Relaxed structures: Cu(111) on Nb2C(01−11) (anti-CdI2 structure)

The metal film is strained to fit the substrate, and the learned potential PET-MAD placed it. DFT then relaxed the substrate's upper half and the film's two nearest planes, with the rest of the film rigid.

The strained film alone (56 Cu atoms), relaxed in r2SCAN+rVV10:
56
Lattice="-6.2539 0 0 0 -11.3227 0 0 0 26.981" pbc="T T F"
Cu -3.388 -11.139 15.132
Cu -2.042 -3.863 15.141
Cu -3.833 -2.243 15.135
Cu -1.599 -1.437 15.147
Cu -1.154 -10.337 15.155
Cu -5.174 -9.527 15.155
Cu -2.941 -8.716 15.156
Cu -0.707 -7.906 15.165
Cu -4.727 -7.099 15.163
Cu -2.493 -6.289 15.154
Cu -0.262 -5.479 15.154
Cu -4.281 -4.672 15.159
Cu -6.065 -3.05 15.16
Cu -5.618 -0.627 15.15
Cu -3.439 -3.569 17.245
Cu -4.777 -10.851 17.262
Cu -2.544 -10.041 17.271
Cu -0.311 -9.233 17.264
Cu -4.331 -8.423 17.26
Cu -2.096 -7.614 17.261
Cu -6.117 -6.805 17.262
Cu -3.883 -5.996 17.271
Cu -1.652 -5.186 17.262
Cu -5.669 -4.38 17.26
Cu -1.207 -2.762 17.264
Cu -5.224 -1.953 17.264
Cu -2.992 -1.144 17.253
Cu -0.757 -0.338 17.261
Cu -6.198 -10.566 19.369
Cu -3.965 -9.757 19.369
Cu -1.731 -8.948 19.369
Cu -5.752 -8.139 19.369
Cu -3.518 -7.33 19.369
Cu -1.285 -6.522 19.369
Cu -5.305 -5.713 19.369
Cu -3.071 -4.904 19.369
Cu -0.838 -4.095 19.369
Cu -4.858 -3.287 19.369
Cu -2.625 -2.478 19.369
Cu -0.391 -1.669 19.369
Cu -4.412 -0.86 19.369
Cu -2.178 -0.052 19.369
Cu -3.518 -11.105 21.425
Cu -1.285 -10.296 21.425
Cu -5.305 -9.487 21.425
Cu -3.071 -8.678 21.425
Cu -0.838 -7.87 21.425
Cu -4.858 -7.061 21.425
Cu -2.625 -6.252 21.425
Cu -0.391 -5.443 21.425
Cu -4.412 -4.635 21.425
Cu -2.178 -3.826 21.425
Cu -6.199 -3.017 21.425
Cu -3.965 -2.208 21.425
Cu -1.731 -1.4 21.425
Cu -5.752 -0.591 21.425

The substrate's slab alone (16 C and 32 Nb atoms), relaxed in r2SCAN+rVV10:
48
Lattice="-6.2539 0 0 0 -11.3227 0 0 0 26.981" pbc="T T F"
Nb -4.691 -10.256 5.521
Nb -1.564 -10.256 5.521
C -3.127 -8.785 5.5
C 0 -8.785 5.5
Nb -3.127 -4.595 5.521
Nb -0.001 -4.595 5.521
C -4.691 -3.123 5.5
C -1.564 -3.123 5.5
Nb -4.69 -7.304 5.826
Nb -1.563 -7.304 5.826
Nb -3.127 -1.643 5.826
Nb 0 -1.643 5.826
Nb -3.127 -8.972 7.8
Nb 0 -8.972 7.8
Nb -4.69 -3.311 7.8
Nb -1.563 -3.311 7.8
C -4.69 -7.437 7.972
C -1.563 -7.437 7.972
C -3.127 -1.775 7.972
C 0 -1.775 7.972
Nb -3.127 -5.909 8.168
Nb 0 -5.909 8.168
Nb -4.69 -0.248 8.168
Nb -1.563 -0.248 8.168
Nb -4.69 -7.669 10.154
Nb -1.563 -7.669 10.154
Nb -3.127 -2.007 10.154
Nb 0 -2.007 10.154
C -3.127 -6.141 10.35
C 0 -6.141 10.35
C -4.69 -0.48 10.35
C -1.563 -0.48 10.35
Nb -3.127 -10.267 10.523
Nb 0 -10.267 10.523
Nb -4.69 -4.605 10.523
Nb -1.563 -4.605 10.523
Nb -3.127 -6.272 12.498
Nb 0 -6.272 12.498
Nb -4.69 -0.611 12.498
Nb -1.563 -0.611 12.498
C -6.252 -10.453 12.825
C -3.125 -10.453 12.825
Nb -4.688 -8.981 12.804
Nb -1.561 -8.981 12.804
C -4.689 -4.791 12.825
C -1.562 -4.791 12.825
Nb -6.252 -3.32 12.804
Nb -3.125 -3.32 12.804

The strained film alone (56 Cu atoms), relaxed in r2SCAN+rVV10:
56
Lattice="-6.2539 0 0 0 -11.3227 0 0 0 26.981" pbc="T T F"
Cu -3.255 -10.876 14.988
Cu -1.021 -10.067 14.988
Cu -5.041 -9.258 14.988
Cu -2.808 -8.449 14.988
Cu -0.574 -7.64 14.988
Cu -4.595 -6.832 14.988
Cu -2.361 -6.023 14.988
Cu -0.128 -5.214 14.988
Cu -4.148 -4.405 14.988
Cu -1.915 -3.597 14.988
Cu -5.935 -2.788 14.988
Cu -3.701 -1.979 14.988
Cu -1.468 -1.17 14.988
Cu -5.488 -0.362 14.988
Cu -4.62 -10.589 17.092
Cu -2.387 -9.78 17.092
Cu -0.153 -8.972 17.092
Cu -4.174 -8.163 17.092
Cu -1.94 -7.354 17.092
Cu -5.961 -6.545 17.092
Cu -3.727 -5.737 17.092
Cu -1.494 -4.928 17.092
Cu -5.514 -4.119 17.092
Cu -3.28 -3.31 17.092
Cu -1.047 -2.502 17.092
Cu -5.067 -1.693 17.092
Cu -2.834 -0.884 17.092
Cu -0.6 -0.075 17.092
Cu -1.964 -11.112 19.196
Cu -5.984 -10.304 19.196
Cu -3.751 -9.495 19.196
Cu -1.517 -8.686 19.196
Cu -5.538 -7.877 19.196
Cu -3.304 -7.068 19.196
Cu -1.07 -6.26 19.196
Cu -5.091 -5.451 19.196
Cu -2.857 -4.642 19.196
Cu -0.624 -3.833 19.196
Cu -4.644 -3.025 19.196
Cu -2.411 -2.216 19.196
Cu -0.177 -1.407 19.196
Cu -4.197 -0.598 19.196
Cu -3.304 -10.843 21.252
Cu -1.071 -10.034 21.252
Cu -5.091 -9.225 21.252
Cu -2.857 -8.416 21.252
Cu -0.624 -7.608 21.252
Cu -4.644 -6.799 21.252
Cu -2.411 -5.99 21.252
Cu -0.177 -5.181 21.252
Cu -4.197 -4.373 21.252
Cu -1.964 -3.564 21.252
Cu -5.984 -2.755 21.252
Cu -3.751 -1.946 21.252
Cu -1.517 -1.138 21.252
Cu -5.538 -0.329 21.252
